Relaxed crystal structures

Cu2HgSiSe3S (Cm), relaxed in HSE06:
{"group": "Cm", "cell": {"a": 8.016, "b": 8.057, "c": 6.725, "beta": 126.1}, "sites": [["Cu", "4b", 0, 0.2354, 0], ["Hg", "2a", 0.5022, 0, 0.4893], ["Si", "2a", 1.0008, 0, 0.4783], ["Se", "2a", 0.6464, 0, 0.2177], ["Se", "4b", 0.1261, 0.2204, 0.7456], ["S", "2a", 0.095, 0, 0.2385]]}

MgHgS2 (I-42d), relaxed in HSE06:
{"group": "I-42d", "cell": {"a": 5.77, "c": 11.636}, "sites": [["Hg", "4a", 0, 0, 0], ["Mg", "4b", 0, 0, 0.5], ["S", "8d", 0.2669, 0.25, 0.125]]}

Ag2HgSnSeS3 (Cm), relaxed in HSE06:
{"group": "Cm", "cell": {"a": 8.28, "b": 8.182, "c": 7.333, "beta": 124.11}, "sites": [["Ag", "4b", 0, 0.2335, 0], ["Hg", "2a", 0.4911, 0, 0.4868], ["Sn", "2a", 0.9862, 0, 0.4849], ["Se", "2a", 0.3562, 0, 0.741], ["S", "2a", 0.8678, 0, 0.7202], ["S", "4b", 0.3715, 0.2627, 0.2465]]}

Ag2HgSnSeS3 (Pc), relaxed in HSE06:
{"group": "Pn", "cell": {"a": 8.368, "b": 7.157, "c": 6.894, "beta": 90.32}, "sites": [["Ag", "2a", 0.25, 0.3369, 0], ["Hg", "2a", 0.7273, 0.3232, -0.0092], ["Ag", "2a", -0.0176, 0.8273, -0.011], ["Sn", "2a", 0.4841, 0.8265, -0.0215], ["S", "2a", 0.2219, 0.3346, 0.3697], ["S", "2a", 0.7448, 0.3283, 0.3646], ["S", "2a", -0.0166, 0.8549, 0.3627], ["Se", "2a", 0.4905, 0.825, 0.3461]]}

AgHgAsS3 (Cc), relaxed in HSE06:
{"group": "Cc", "cell": {"a": 6.706, "b": 11.439, "c": 7.87, "beta": 113.12}, "sites": [["Ag", "4a", 0, 0.0307, 0], ["Hg", "4a", 0.03, 0.3061, 0.5411], ["As", "4a", 0.019, 0.3607, 0.0375], ["S", "4a", 0.3826, 0.3789, 0.1797], ["S", "4a", 0.4214, 0.0159, 0.1619], ["S", "4a", 0.4557, 0.2763, 0.7225]]}

Mg3HgS4 (I-42m), relaxed in HSE06:
{"group": "I-42m", "cell": {"a": 5.723, "c": 11.441}, "sites": [["Hg", "2a", 0, 0, 0], ["Mg", "2b", 0, 0, 0.5], ["Mg", "4d", 0, 0.5, 0.25], ["S", "8i", 0.2586, 0.2586, 0.129]]}

Ag2HgSiSe3S (Cm), relaxed in HSE06:
{"group": "Cm", "cell": {"a": 8.15, "b": 8.203, "c": 7.239, "beta": 123.87}, "sites": [["Ag", "4b", 0, 0.2327, 0], ["Hg", "2a", 0.5193, 0, 0.4954], ["Si", "2a", 0.008, 0, 0.4808], ["Se", "2a", 0.6694, 0, 0.2462], ["Se", "4b", 0.1136, 0.219, 0.7176], ["S", "2a", 0.1202, 0, 0.2767]]}
